Relaxed point defects in AgCa2TaO6 (P21/m)

Each is one defect in a periodic cell, named by the atoms that it adds and removes. Nearby atoms may have rearranged, and its site needn't be the most stable one. Unless it was free, the lattice is the bulk crystal's, which may come from another functional.

Hf in place of one Ta atom (Ag8Ca16HfO48Ta7, atomic moments summing to 0.9 μB), loosely relaxed in r2SCAN:
80
Lattice="-4.6535 7.5187 -5.758 -4.6535 -7.5187 -5.758 -11.775 0 0.1625" pbc="T T T"
Ag -15.219 0.006 -11.414
O -13.484 -0.34 -10.455
O -19.399 -0.367 -10.414
O -16.971 0.369 -9.376
O -11.135 0.374 -9.364
Ca -10.067 -1.898 -8.925
O -7.568 1.912 -8.941
Ca -15.946 -1.911 -8.813
O -13.429 1.878 -8.814
Ta -12.868 -0.001 -8.559
Ta -18.748 -3.754 -8.47
Hf -18.756 -0.002 -8.477
O -12.308 -1.88 -8.303
Ca -9.792 1.909 -8.304
O -18.169 -1.914 -8.177
Ca -15.671 1.895 -8.192
O -8.716 -3.401 -7.829
O -14.602 -0.377 -7.755
O -8.714 4.142 -7.816
O -14.592 -3.402 -7.744
O -8.767 -0.371 -7.742
O -14.604 4.128 -7.747
O -12.261 -4.1 -6.662
O -6.376 -4.125 -6.733
O -12.253 0.339 -6.663
O -6.339 0.365 -6.703
O -12.26 3.411 -6.662
O -6.37 3.412 -6.75
Ca -7.634 -1.891 -6.103
Ca -7.674 5.637 -6.132
O -9.842 -5.641 -5.996
Ca -13.554 -1.882 -6.039
O -9.817 1.88 -6.011
Ca -13.575 5.639 -6.036
O -15.728 -5.639 -5.941
O -15.705 1.881 -5.911
Ag -10.542 -3.761 -5.68
Ag -10.518 -0.009 -5.704
Ag -4.641 0 -5.739
Ag -10.542 3.758 -5.679
Ag -16.429 -3.76 -5.599
Ag -16.429 3.759 -5.599
O -11.241 -1.88 -5.364
O -5.358 -1.881 -5.419
O -5.38 5.636 -5.448
Ca -13.45 -5.63 -5.258
Ca -7.531 -5.64 -5.32
Ca -7.51 1.877 -5.324
O -11.267 5.636 -5.348
Ca -13.411 1.879 -5.228
O -8.823 -3.421 -4.698
O -8.801 -0.343 -4.707
O -8.825 4.106 -4.697
O -14.708 -3.396 -4.626
O -14.687 -0.347 -4.621
O -14.714 4.104 -4.609
O -6.491 -4.118 -3.615
O -6.478 0.37 -3.592
O -6.479 3.388 -3.614
O -12.369 -4.121 -3.531
O -12.359 0.363 -3.526
O -12.37 3.374 -3.543
Ca -11.316 -1.883 -3.064
Ca -5.416 -1.876 -3.137
O -8.766 1.878 -3.068
O -2.877 1.875 -3.148
Ta -2.336 -3.767 -2.889
Ta -8.22 -3.758 -2.798
Ta -8.215 -0.001 -2.801
Ta -8.21 3.755 -2.804
Ta -14.102 -0.001 -2.72
O -13.553 -1.877 -2.453
O -7.663 -1.881 -2.534
Ca -11.014 1.873 -2.464
Ca -5.115 1.88 -2.538
O -4.071 -0.365 -2.078
O -9.952 -0.372 -2.01
O -1.743 0.346 -0.981
O -7.629 0.34 -0.894
Ag -11.789 -0.003 0.136

Hf in place of one Ta atom (Ag8Ca16HfO48Ta7, charge +2, atomic moments summing to 0.9 μB), loosely relaxed in r2SCAN:
80
Lattice="-4.6535 7.5187 -5.758 -4.6535 -7.5187 -5.758 -11.775 0 0.1625" pbc="T T T"
O -19.293 -0.321 -10.589
O -13.454 -0.31 -10.51
O -11.151 0.344 -9.416
O -7.729 1.859 -8.979
Ca -10.181 -1.965 -8.899
Hf -7.367 -0.111 -8.808
O -13.339 1.91 -8.824
Ca -15.928 -2.047 -8.745
Ta -12.874 0.01 -8.585
Ta -7.033 3.676 -8.637
Ta -12.872 -3.766 -8.545
O -18.191 -1.861 -8.286
O -12.388 -1.877 -8.288
Ca -9.919 1.908 -8.227
Ca -15.506 2.038 -8.153
O -8.716 -3.418 -7.862
O -14.68 -0.314 -7.903
O -17.32 0.647 -7.889
O -8.723 4.091 -7.789
O -14.576 4.152 -7.794
O -14.589 -3.478 -7.657
O -8.896 -0.467 -7.742
O -6.182 0.439 -6.802
O -6.351 3.359 -6.76
O -12.228 -4.079 -6.671
O -6.409 -4.047 -6.742
O -12.267 0.326 -6.693
O -12.243 3.432 -6.689
Ca -7.701 -1.967 -6.122
Ca -13.525 5.588 -6.101
Ca -7.676 5.629 -6.123
O -15.817 -5.643 -6.034
O -9.805 -5.64 -6.04
Ca -13.503 -1.894 -6.024
O -15.627 1.899 -5.862
O -9.875 1.904 -5.946
Ag -4.678 -3.746 -5.784
Ag -10.532 -7.495 -5.687
Ag -10.526 -3.777 -5.687
Ag -10.533 -0.015 -5.675
Ag -10.567 3.805 -5.659
Ag -16.415 3.752 -5.589
O -5.339 -1.84 -5.471
Ag -16.327 0.029 -5.495
Ca -13.581 -5.493 -5.434
O -11.229 -1.908 -5.351
O -5.355 5.626 -5.443
Ca -7.519 -5.65 -5.348
Ca -7.607 1.964 -5.295
O -11.285 5.699 -5.276
Ca -13.334 1.866 -5.225
O -8.819 -3.427 -4.712
O -8.769 -0.316 -4.746
O -8.861 4.131 -4.661
O -14.719 -3.422 -4.629
O -14.61 -0.356 -4.641
O -14.707 4.127 -4.627
O -6.451 -4.08 -3.666
O -6.469 0.39 -3.717
O -12.443 -4.379 -3.569
O -6.498 3.402 -3.618
O -12.358 0.31 -3.529
O -12.355 3.373 -3.534
Ca -5.381 -1.914 -3.177
O -2.84 1.857 -3.151
Ca -11.306 -1.866 -3.072
O -8.741 1.881 -3.076
Ta -2.317 -0.03 -2.864
Ta -8.167 -3.724 -2.844
Ta -8.172 0.007 -2.815
Ta -14.101 3.764 -2.747
Ca -5.109 1.87 -2.579
O -13.565 -1.949 -2.513
O -7.604 -1.86 -2.533
Ca -10.989 1.832 -2.546
O -9.92 -0.369 -2.078
O -4.068 -0.391 -2.119
O -1.757 0.28 -0.975
O -7.588 0.392 -0.921
Ag -11.784 -0.021 0.072

Hf in place of one Ta atom (Ag16Ca32HfO96Ta15, charge -1), relaxed in r2SCAN:
160
Lattice="-2.4679 7.5187 11.6784 -2.4679 -7.5187 11.6784 10.541 7.5187 5.6768" pbc="T T T"
O 1.732 1.924 2.573
Ca -0.473 1.856 3.237
O 0.533 -0.369 3.762
O 2.927 3.418 4.777
Ca 7.532 5.642 5.319
O -0.521 1.887 5.531
Ag -1.233 -3.759 5.84
Ag -1.23 -0.002 5.834
Ag 4.651 3.756 5.752
O 3.937 5.637 6.085
Ca 1.782 1.871 6.201
O 6.374 4.105 6.739
O 0.473 -0.348 6.847
O 0.485 4.11 6.825
O 8.7 7.892 7.814
O 2.823 0.369 7.94
O 2.827 3.387 7.912
Ca 9.802 5.657 8.305
Ca 3.897 5.635 8.375
O 0.532 1.88 8.464
Ta 6.987 3.759 8.631
Ta 6.98 7.519 8.634
Ta 1.086 -0.001 8.729
Ta 1.092 3.76 8.718
O 7.541 5.64 8.902
O 1.647 -1.881 8.995
Ca 4.185 1.882 8.981
O 1.652 5.639 8.972
Ca -1.712 1.883 9.06
O 5.252 4.128 9.444
O 5.247 7.147 9.442
O -0.642 -3.388 9.52
O -0.647 -0.369 9.546
O -0.643 4.132 9.524
O 7.587 3.414 10.532
O 7.587 7.862 10.53
O 1.69 0.343 10.63
O 1.7 3.408 10.611
O 1.711 7.867 10.589
Ca 0.406 -1.882 11.242
Ca 0.403 5.649 11.235
Ca 6.291 5.64 11.154
O -1.752 -5.627 11.326
O 4.136 1.874 11.269
O -1.753 1.882 11.35
Ag 9.304 11.28 11.52
Ag 3.417 -0.002 11.602
Ag 3.421 3.757 11.593
Ag 3.414 7.521 11.602
Ag -2.468 0.003 11.681
Ag -2.467 3.762 11.684
O 8.588 5.636 11.845
O 2.699 -1.882 11.928
O 2.705 5.632 11.906
Ca 0.54 1.884 12.048
Ca 6.431 1.878 11.958
Ca 6.434 9.398 11.959
O 5.141 -0.347 12.575
O 5.143 4.105 12.575
O -0.746 7.18 12.58
O 5.139 7.175 12.582
O -0.755 -3.381 12.651
O -0.748 -0.343 12.657
O -0.743 4.101 12.659
O 1.593 0.36 13.744
O 1.595 3.369 13.727
O 7.475 3.39 13.665
O 1.65 7.889 13.674
O 7.478 7.89 13.671
O 7.473 10.909 13.669
O 1.588 -4.108 13.754
Ca 8.55 5.643 14.134
Ca 2.642 -1.889 14.219
O 5.178 1.882 14.206
Ca 2.658 5.661 14.199
O 5.184 9.398 14.211
O -0.69 1.873 14.291
Ta -0.16 -3.771 14.549
Ta 5.737 0.003 14.483
Ta 5.74 3.759 14.475
Ta 5.745 7.519 14.479
Ta 5.739 11.278 14.481
Ta -0.142 0 14.557
Ta -0.124 3.772 14.565
Hf -0.142 7.519 14.557
O 6.305 5.638 14.738
O 0.406 -1.872 14.824
Ca 2.934 1.877 14.815
Ca 2.923 9.38 14.807
Ca -2.926 1.889 14.896
O 0.453 5.595 14.862
O 4.002 -0.376 15.278
O 4.01 4.131 15.28
O 4.025 7.145 15.299
O 4.012 11.653 15.29
O -1.878 -3.368 15.388
O -1.877 -0.36 15.37
O -1.872 4.108 15.361
O 6.334 0.352 16.367
O 6.346 3.414 16.371
O 6.353 7.868 16.375
O 6.351 10.933 16.374
O 0.465 0.343 16.457
O 0.471 3.382 16.463
O 0.462 7.858 16.534
Ca 5.057 5.639 16.993
Ca -0.823 -1.884 17.066
O 2.907 1.876 17.108
Ca -0.829 5.671 17.063
O 2.898 9.395 17.11
O -2.983 1.882 17.187
Ag 8.073 3.765 17.347
Ag 2.184 -0.003 17.434
Ag 2.185 3.754 17.444
Ag -3.701 0.003 17.512
Ag 2.181 7.514 17.459
O 7.35 5.643 17.684
O 7.36 13.161 17.681
Ca 5.201 1.88 17.798
O 1.469 5.628 17.788
Ca 5.193 9.396 17.793
Ca -0.689 1.882 17.873
O 3.904 -0.349 18.416
O 3.912 4.105 18.42
O 3.924 7.167 18.424
O -1.974 -0.343 18.484
O -1.98 4.11 18.5
O 6.247 3.387 19.511
O 6.255 7.895 19.513
O 6.245 10.904 19.501
O 0.364 0.369 19.569
O 0.359 3.388 19.594
Ca 7.323 5.641 19.976
O -1.93 1.881 20.119
O 3.952 1.88 20.053
Ca 1.423 5.638 20.068
O 3.96 9.397 20.05
Ta 4.517 3.76 20.316
Ta 4.521 7.516 20.308
Ta -1.369 0.001 20.385
Ta -1.376 3.76 20.396
O 5.079 5.637 20.585
Ca -4.174 1.881 20.724
Ca 1.707 1.876 20.658
O 2.782 4.129 21.127
O 2.788 7.148 21.125
O -3.107 -0.368 21.174
O 5.115 3.414 22.216
O 5.117 7.865 22.215
O -0.772 3.409 22.294
Ca 3.826 5.64 22.833
O 1.67 1.883 22.947
Ag 0.95 3.759 23.275
O 6.121 5.645 23.522
Ca -1.923 1.848 23.73
O 2.67 4.105 24.259
O 5.002 7.889 25.345
Ca 6.072 5.637 25.81
O 3.83 5.64 26.419
Ag 5.608 7.523 29.011

Zn in place of one Ag atom (Ag7Ca16O48Ta8Zn, charge +1), loosely relaxed in r2SCAN:
80
Lattice="-4.6535 7.5187 -5.758 -4.6535 -7.5187 -5.758 -11.775 0 0.1625" pbc="T T T"
Ag -15.153 -0.002 -11.418
O -13.4 -0.345 -10.503
O -19.299 -0.396 -10.358
O -11.126 0.352 -9.379
O -17 0.401 -9.204
Ca -10.059 -1.835 -9.014
O -7.534 1.891 -8.964
Ca -15.964 -1.873 -8.809
O -13.39 1.862 -8.839
Ta -18.777 -0.021 -8.552
Ta -12.854 -0.024 -8.574
O -12.301 -1.915 -8.322
Ca -9.769 1.853 -8.328
O -18.21 -1.884 -8.213
Ca -15.638 1.898 -8.239
O -8.775 -3.4 -7.901
O -14.613 -3.385 -7.757
O -14.585 -0.387 -7.78
O -8.727 -0.357 -7.837
O -8.722 4.147 -7.845
O -14.607 4.068 -7.737
O -6.436 3.38 -6.772
O -12.271 -4.132 -6.652
O -6.465 -3.99 -6.723
O -12.282 0.325 -6.662
O -6.506 0.327 -6.695
O -12.253 3.423 -6.66
O -5.226 -6.385 -6.4
Ca -13.538 -1.941 -6.112
Ca -7.754 -1.841 -6.135
Ca -7.688 5.506 -6.123
O -9.798 -5.637 -5.979
O -9.849 1.842 -6.023
O -15.762 1.851 -5.955
Ca -13.423 5.532 -5.966
Zn -16.008 7.001 -5.948
O -15.926 -5.479 -5.799
Ag -4.771 0.019 -5.824
Ag -4.722 3.711 -5.795
Ag -10.549 -3.771 -5.677
Ag -4.763 -3.585 -5.732
Ag -10.579 -0.016 -5.667
Ag -10.529 3.718 -5.669
O -5.388 5.592 -5.556
O -11.285 -1.896 -5.356
Ca -7.45 -5.628 -5.293
O -5.506 -1.774 -5.317
Ca -7.584 1.86 -5.296
Ca -13.427 1.965 -5.309
O -11.169 5.622 -5.337
Ca -13.384 -5.678 -5.216
O -14.774 -0.408 -4.754
O -8.836 -3.414 -4.691
O -8.811 4.014 -4.701
O -14.76 -3.343 -4.618
O -8.926 -0.387 -4.565
O -14.765 4.06 -4.63
O -12.384 -4.109 -3.556
O -6.482 -4.109 -3.604
O -6.525 3.306 -3.623
O -12.407 3.405 -3.562
O -12.382 0.362 -3.49
O -6.536 0.351 -3.441
Ca -11.27 -1.925 -3.08
O -2.832 1.829 -3.112
Ca -5.481 -1.848 -3.021
Ta -14.177 -0.093 -3.022
O -8.86 1.846 -2.973
Ta -2.368 3.775 -2.894
Ta -14.124 -3.763 -2.756
Ta -8.228 -3.773 -2.814
Ta -8.22 3.722 -2.788
Ta -8.266 -0.004 -2.712
O -7.73 -1.891 -2.477
Ca -5.111 1.907 -2.504
O -13.515 -1.846 -2.431
Ca -11.115 1.934 -2.394
O -3.884 -0.346 -1.973
O -10.04 -0.421 -1.758
O -7.624 0.305 -0.819

Zn in place of one Ag atom (Ag7Ca16O48Ta8Zn, charge +3, atomic moments summing to 1.8 μB), loosely relaxed in r2SCAN:
80
Lattice="-4.6535 7.5187 -5.758 -4.6535 -7.5187 -5.758 -11.775 0 0.1625" pbc="T T T"
Ag -15.167 0.004 -11.41
O -13.423 -0.381 -10.482
O -19.672 -0.747 -10.129
O -11.048 0.403 -9.483
O -17.078 0.33 -9.303
Ca -9.841 -1.766 -9
O -7.522 1.846 -9.037
Ca -16.019 -1.871 -8.834
O -13.351 1.865 -8.818
Ta -7.018 -0.042 -8.668
Ta -12.872 -0.03 -8.596
Ta -6.999 -3.824 -8.529
Ta -18.734 3.711 -8.488
Ta -12.888 3.771 -8.486
O -12.145 -1.849 -8.36
Ca -15.628 1.859 -8.344
Ca -9.758 1.907 -8.28
O -18.252 -1.932 -8.157
O -14.466 -3.289 -7.893
O -8.716 4.083 -7.887
O -14.56 -0.415 -7.838
O -8.715 -3.397 -7.722
O -8.71 -0.27 -7.662
O -14.625 4.074 -7.668
O -6.231 -4.253 -6.754
O -12.066 -4.106 -6.824
O -12.234 0.339 -6.712
O -6.408 0.258 -6.71
O -6.503 3.274 -6.721
O -12.307 3.422 -6.59
Ca -7.867 5.502 -6.195
O -15.47 -5.467 -6.096
Ca -13.464 -1.902 -6.111
Ca -7.713 -1.805 -6.053
O -15.667 1.709 -6.112
O -9.909 1.862 -5.972
O -9.799 -5.626 -5.939
Ca -13.581 5.417 -5.859
O -5.82 7.046 -5.848
Ag -10.478 -3.713 -5.68
Ag -16.443 -0.099 -5.692
Ag -10.574 3.74 -5.657
Ag -16.32 -3.73 -5.615
Ag -10.585 -0.014 -5.642
Ag -4.899 3.321 -5.522
O -5.398 -1.93 -5.406
O -11.233 5.64 -5.359
Ca -13.242 -5.451 -5.29
O -11.268 -1.88 -5.302
Ca -7.671 1.726 -5.339
Ca -13.445 1.892 -5.274
Ca -7.556 -5.472 -5.232
O -8.811 4.023 -4.753
O -14.693 -0.428 -4.716
O -14.621 -3.35 -4.626
O -8.821 -3.38 -4.623
O -8.953 -0.358 -4.51
O -14.949 3.866 -4.485
O -6.313 3.58 -3.872
O -12.451 3.462 -3.619
O -12.337 -4.101 -3.52
O -6.499 -4.082 -3.542
O -6.503 0.335 -3.506
O -12.381 0.374 -3.368
Ca -5.484 -1.92 -3.121
Ca -11.258 -1.875 -3.006
O -2.893 1.776 -3.02
O -8.652 1.914 -3.014
Ta -14.175 -0.122 -2.933
Ta -8.129 3.824 -2.895
Ta -8.191 0.01 -2.68
Ca -10.961 2.043 -2.604
Ca -5.182 1.931 -2.463
O -7.72 -1.871 -2.427
O -13.528 -1.902 -2.335
O -4.031 -0.443 -2.047
O -9.991 -0.346 -1.717
O -1.916 0.309 -0.839
O -7.591 0.387 -0.821
Zn -10.981 0.2 -0.123

Zn in place of one Ag atom (Ag7Ca16O48Ta8Zn, charge +2, atomic moments summing to 0.9 μB), loosely relaxed in r2SCAN:
80
Lattice="-4.6535 7.5187 -5.758 -4.6535 -7.5187 -5.758 -11.775 0 0.1625" pbc="T T T"
Ag -15.151 -0.009 -11.42
O -13.398 -0.328 -10.509
O -19.286 -0.413 -10.361
O -11.126 0.35 -9.434
O -17.005 0.389 -9.198
Ca -10.047 -1.841 -9.029
O -7.569 1.886 -9.008
Ca -15.967 -1.879 -8.805
O -13.392 1.865 -8.83
Ta -18.788 -0.019 -8.55
Ta -12.853 -0.017 -8.573
O -12.294 -1.905 -8.315
Ca -15.648 1.904 -8.258
Ca -9.802 1.856 -8.301
O -18.218 -1.89 -8.197
O -8.762 -3.401 -7.884
O -14.573 -0.391 -7.797
O -8.736 -0.354 -7.84
O -8.739 4.124 -7.833
O -14.618 -3.421 -7.738
O -14.61 4.072 -7.736
O -6.447 3.369 -6.781
O -12.27 -4.124 -6.652
O -6.43 -4.054 -6.743
O -12.256 0.349 -6.681
O -6.512 0.329 -6.698
O -12.235 3.414 -6.669
O -5.17 -6.394 -6.067
Ca -13.535 -1.947 -6.11
Ca -7.776 -1.841 -6.137
Ca -7.704 5.512 -6.118
O -9.832 -5.631 -5.98
O -9.843 1.839 -5.995
O -15.77 1.851 -5.974
Ca -13.385 5.517 -5.96
Zn -15.93 6.901 -5.983
O -15.915 -5.495 -5.829
Ag -4.774 0.025 -5.836
Ag -4.736 3.706 -5.813
Ag -10.556 -3.756 -5.674
Ag -4.773 -3.567 -5.724
Ag -10.576 -0.015 -5.659
Ag -10.519 3.718 -5.671
O -5.401 5.592 -5.576
O -11.293 -1.883 -5.352
Ca -7.55 -5.583 -5.277
O -5.516 -1.777 -5.328
Ca -7.577 1.863 -5.291
Ca -13.449 1.957 -5.329
O -11.148 5.62 -5.333
Ca -13.321 -5.693 -5.203
O -14.752 -0.383 -4.784
O -8.839 -3.415 -4.691
O -8.817 4.024 -4.684
O -14.79 -3.313 -4.613
O -8.939 -0.403 -4.554
O -14.788 4.068 -4.632
O -12.407 -4.109 -3.565
O -6.486 -4.098 -3.614
O -6.507 3.328 -3.62
O -12.413 3.426 -3.6
O -6.531 0.347 -3.461
O -12.381 0.367 -3.381
Ca -11.278 -1.917 -3.078
O -2.837 1.829 -3.115
Ca -5.475 -1.858 -3.02
Ta -14.201 -0.102 -3.037
O -8.818 1.849 -2.991
Ta -2.369 -3.77 -2.917
Ta -2.375 3.777 -2.914
Ta -8.227 -3.765 -2.805
Ta -8.195 3.736 -2.79
Ta -8.246 -0.008 -2.72
O -7.725 -1.888 -2.475
Ca -5.114 1.904 -2.504
Ca -11.049 1.979 -2.526
O -13.546 -1.854 -2.438
O -3.894 -0.335 -1.972
O -10.056 -0.386 -1.761
O -7.615 0.293 -0.83

Zn in place of one Ag atom (Ag15Ca32O96Ta16Zn, charge -1), relaxed in r2SCAN:
160
Lattice="-2.4679 7.5187 11.6784 -2.4679 -7.5187 11.6784 10.541 7.5187 5.6768" pbc="T T T"
O 1.795 1.882 2.642
Ca -0.454 1.873 3.202
O 0.601 -0.37 3.725
O 2.936 3.425 4.802
Ca 7.585 5.621 5.307
O -0.507 1.883 5.498
Zn 10.539 7.519 5.68
Ag -1.234 -3.759 5.839
Ag -1.22 0.001 5.825
Ag -1.234 3.759 5.839
Ag 4.663 3.77 5.767
O 3.944 5.648 6.11
Ca 1.783 1.871 6.198
O 6.398 4.104 6.729
O 0.486 -0.343 6.831
O 0.483 4.104 6.83
O 8.769 7.875 7.736
O 2.822 0.373 7.92
O 2.818 3.404 7.929
Ca 3.868 5.646 8.398
O 0.526 1.88 8.458
Ta 7.001 3.764 8.626
Ta 7.029 7.509 8.595
Ta 1.089 0.002 8.732
Ta 1.077 3.759 8.733
O 7.597 5.638 8.873
O 1.644 -1.884 8.985
Ca 4.184 1.885 8.974
O 1.609 5.646 9.007
Ca -1.78 -5.637 9.146
Ca -1.721 1.88 9.063
O 5.265 4.149 9.429
O 5.291 7.146 9.391
O -0.652 -3.37 9.535
O -0.648 -0.37 9.527
O -0.659 4.126 9.532
O 7.588 3.417 10.529
O 7.62 7.876 10.491
O 1.69 0.345 10.623
O 1.681 3.413 10.628
O 1.657 7.865 10.651
Ca 6.305 5.643 11.134
Ca 0.406 -1.872 11.245
O -1.743 1.861 11.349
O 4.136 1.891 11.26
Ca 0.345 5.643 11.282
O -1.795 -5.617 11.443
Ag 3.428 0.006 11.597
Ag 3.409 3.764 11.598
Ag 3.399 7.522 11.6
Ag -2.442 -3.735 11.68
Ag -2.468 0 11.678
O 8.593 5.643 11.836
O 2.711 -1.882 11.912
O 2.679 5.643 11.926
Ca 6.436 9.396 11.936
Ca 0.534 1.873 12.045
Ca 6.431 1.865 11.957
O 5.151 -0.33 12.558
O 5.137 4.121 12.564
O 5.137 7.173 12.553
O -0.736 -3.387 12.69
O -0.755 -0.355 12.682
O -0.781 4.104 12.693
O -0.836 7.155 12.725
O 7.473 7.893 13.644
O 7.477 3.393 13.653
O 7.47 10.905 13.651
O 1.597 -4.124 13.761
O 1.589 0.37 13.753
O 1.587 3.385 13.751
O 1.592 7.886 13.757
Ca 8.546 5.645 14.125
Ca 2.673 -1.875 14.205
O 5.181 1.887 14.189
Ca 2.655 5.642 14.22
O 5.171 9.395 14.181
O -0.693 1.873 14.309
Ta 5.76 0.021 14.521
Ta 5.746 3.76 14.465
Ta -0.155 7.498 14.512
Ta 5.741 7.525 14.461
Ta 5.734 11.275 14.46
Ta -0.129 -3.757 14.573
Ta -0.136 -0.007 14.571
Ta -0.141 3.758 14.568
O 6.299 5.645 14.723
Ca 2.95 1.877 14.813
O 0.423 5.631 14.844
Ca 2.932 9.394 14.828
O 0.434 -1.877 14.852
Ca -2.94 1.873 14.908
O 4.012 -0.368 15.276
O 4.017 4.134 15.282
O 4.016 7.149 15.28
O 4.007 11.642 15.272
O -1.866 -3.386 15.382
O -1.868 -0.375 15.389
O -1.872 4.125 15.381
O 6.44 0.364 16.308
O 6.385 3.415 16.34
O 6.34 10.906 16.343
O 6.36 7.874 16.351
O 0.468 0.347 16.48
O 0.468 3.398 16.469
O 0.454 7.849 16.475
Ca 5.071 5.646 16.988
Ca -0.83 -1.878 17.097
O 2.925 1.876 17.107
Ca -0.826 5.654 17.076
O 2.894 9.401 17.121
O -2.988 1.876 17.197
Ag 2.206 -0.003 17.433
Ag 2.196 3.754 17.435
Ag 2.177 7.513 17.436
Ag 8.047 11.254 17.354
O 7.399 13.135 17.591
O 7.348 5.657 17.684
Ca 5.259 1.877 17.751
O 1.469 5.628 17.773
Ca 5.199 9.391 17.788
Ca -0.699 1.876 17.899
O 3.948 -0.347 18.382
O 3.924 4.106 18.405
O 3.915 7.174 18.41
O -2.014 -0.356 18.541
O -1.983 4.101 18.504
O 6.264 3.393 19.501
O 6.252 7.889 19.506
O 6.257 10.888 19.499
O 0.315 0.373 19.642
O 0.34 3.37 19.605
Ca 7.385 13.155 19.888
O 3.997 1.872 20.026
Ca 7.326 5.639 19.969
O 3.961 9.402 20.049
Ca 1.421 5.633 20.06
O -1.992 1.881 20.16
Ta 4.529 3.76 20.3
Ta 4.516 7.517 20.302
Ta -1.423 0.009 20.437
Ta -1.396 3.755 20.407
Ca 1.738 1.873 20.634
O 5.079 5.638 20.575
O 2.787 4.114 21.104
O 2.783 7.145 21.113
O -3.163 -0.357 21.294
O 5.122 3.414 22.203
O 5.119 7.862 22.203
O -0.793 3.415 22.304
Ca 3.822 5.648 22.835
O 1.661 1.871 22.922
Ag 6.825 7.518 23.208
Ag 0.942 3.749 23.266
O 6.113 5.635 23.535
Ca -1.98 1.898 23.726
O 2.668 4.094 24.231
O 5.004 7.889 25.309
Ca 6.059 5.646 25.831
O 3.81 5.636 26.392

Zn in place of one Ag atom (Ag15Ca32O96Ta16Zn, atomic moments summing to 0.9 μB), relaxed in r2SCAN:
160
Lattice="-2.4679 7.5187 11.6784 -2.4679 -7.5187 11.6784 10.541 7.5187 5.6768" pbc="T T T"
Zn -0.001 0 0.001
O 1.771 1.879 2.645
Ca -0.482 1.881 3.212
O 0.58 -0.376 3.721
O 2.931 3.418 4.796
Ca 7.565 5.618 5.306
O -0.505 1.883 5.507
Ag -1.234 -3.759 5.839
Ag -1.221 0.001 5.832
Ag -1.234 3.759 5.839
Ag 4.659 3.764 5.761
O 3.942 5.643 6.104
Ca 1.78 1.876 6.205
O 6.39 4.103 6.723
O 0.486 -0.347 6.833
O 0.478 4.106 6.838
O 8.768 7.872 7.729
O 2.822 0.37 7.917
O 2.819 3.404 7.927
Ca 3.869 5.647 8.395
O 0.532 1.877 8.464
Ta 6.995 3.766 8.622
Ta 7.026 7.512 8.593
Ta 1.091 -0.002 8.731
Ta 1.082 3.756 8.736
O 7.586 5.639 8.874
O 1.643 -1.886 8.991
Ca 4.183 1.884 8.974
O 1.61 5.643 9.012
Ca -1.757 -5.632 9.126
Ca -1.717 1.874 9.064
O 5.265 4.148 9.428
O 5.292 7.15 9.39
O -0.643 -0.37 9.536
O -0.652 4.119 9.546
O -0.651 -3.387 9.553
O 7.596 3.416 10.518
O 7.628 7.879 10.485
O 1.696 0.34 10.627
O 1.69 3.411 10.631
O 1.662 7.863 10.656
Ca 6.308 5.647 11.133
Ca 0.403 -1.879 11.254
O 4.137 1.884 11.264
Ca 0.371 5.642 11.277
O -1.816 -5.655 11.438
O -1.749 1.872 11.356
Ag 3.424 0.002 11.601
Ag 3.416 3.762 11.598
Ag 3.407 7.521 11.598
Ag -2.468 -3.754 11.684
Ag -2.468 0 11.678
Ag -2.467 3.754 11.673
O 8.594 5.643 11.839
O 2.708 -1.881 11.931
Ca 6.438 1.881 11.945
O 2.693 5.64 11.927
Ca 6.442 9.395 11.932
Ca 0.541 1.874 12.051
O 5.146 -0.338 12.578
O 5.145 4.114 12.563
O 5.146 7.179 12.551
O -0.751 -3.416 12.681
O -0.753 -0.351 12.681
O -0.758 4.098 12.681
O -0.859 7.16 12.707
O 7.476 7.891 13.646
O 7.483 3.395 13.658
O 1.557 7.88 13.728
O 7.482 10.904 13.653
O 1.586 -4.128 13.758
O 1.597 0.365 13.771
O 1.588 3.389 13.758
Ca 8.552 5.64 14.13
Ca 2.671 -1.871 14.223
O 5.198 1.884 14.195
Ca 2.648 5.635 14.218
O 5.182 9.399 14.191
O -0.695 1.874 14.307
Ta 5.78 0.014 14.486
Ta 5.748 3.766 14.458
Ta -0.175 7.505 14.548
Ta 5.745 7.524 14.458
Ta 5.748 11.277 14.455
Ta -0.142 -3.758 14.578
Ta -0.139 -0.005 14.575
Ta -0.142 3.753 14.575
O 6.301 5.645 14.726
O 0.423 -1.881 14.843
Ca 2.958 1.883 14.815
O 0.407 5.635 14.839
Ca 2.934 9.389 14.81
Ca -2.946 1.878 14.903
O 4.048 -0.361 15.306
O 4.017 4.13 15.275
O 4.009 7.154 15.263
O 4.019 11.647 15.275
O -1.876 -3.385 15.38
O -1.87 -0.372 15.387
O -1.877 4.124 15.376
O 6.465 0.359 16.327
O 6.364 3.421 16.353
O 6.359 7.869 16.352
O 6.357 10.934 16.353
O 0.459 0.34 16.483
O 0.46 3.405 16.471
O 0.46 7.857 16.456
Ca 5.065 5.645 16.983
Ca -0.836 -1.876 17.101
O 2.913 1.879 17.107
Ca -0.832 5.638 17.089
O 2.898 9.4 17.103
O -2.989 1.876 17.195
Ag 2.199 -0.003 17.435
Ag 2.189 3.757 17.436
Ag 2.182 7.516 17.433
O 7.421 13.174 17.596
O 7.355 5.646 17.677
Ca 5.234 1.877 17.756
O 1.468 5.634 17.769
Ca 5.203 9.397 17.78
Ca -0.702 1.871 17.9
O 3.943 -0.345 18.378
O 3.916 4.107 18.402
O 3.91 7.178 18.407
O -2.022 -0.36 18.548
O -1.991 4.103 18.516
O 6.258 3.4 19.488
O 6.249 7.888 19.498
O 6.257 10.906 19.481
O 0.315 0.368 19.643
O 0.341 3.371 19.605
Ca 7.363 13.15 19.908
O 3.996 1.875 20.021
Ca 7.322 5.644 19.97
O 3.962 9.405 20.043
Ca 1.423 5.634 20.059
O -1.98 1.88 20.16
Ta 4.524 3.763 20.298
Ta 4.515 7.521 20.303
Ta -1.419 0.006 20.44
Ta -1.389 3.753 20.412
Ca 1.737 1.871 20.638
O 5.074 5.641 20.57
O 2.787 4.114 21.106
O 2.783 7.148 21.117
O -3.162 -0.354 21.303
O 5.128 3.413 22.196
O 5.119 7.866 22.201
O -0.784 3.415 22.31
Ca 3.826 5.642 22.828
O 1.664 1.875 22.929
Ag 6.827 7.517 23.202
Ag 0.947 3.754 23.272
O 6.111 5.636 23.527
Ca -1.96 1.901 23.728
O 2.675 4.101 24.238
O 5.025 7.895 25.312
Ca 6.087 5.638 25.822
O 3.834 5.64 26.389
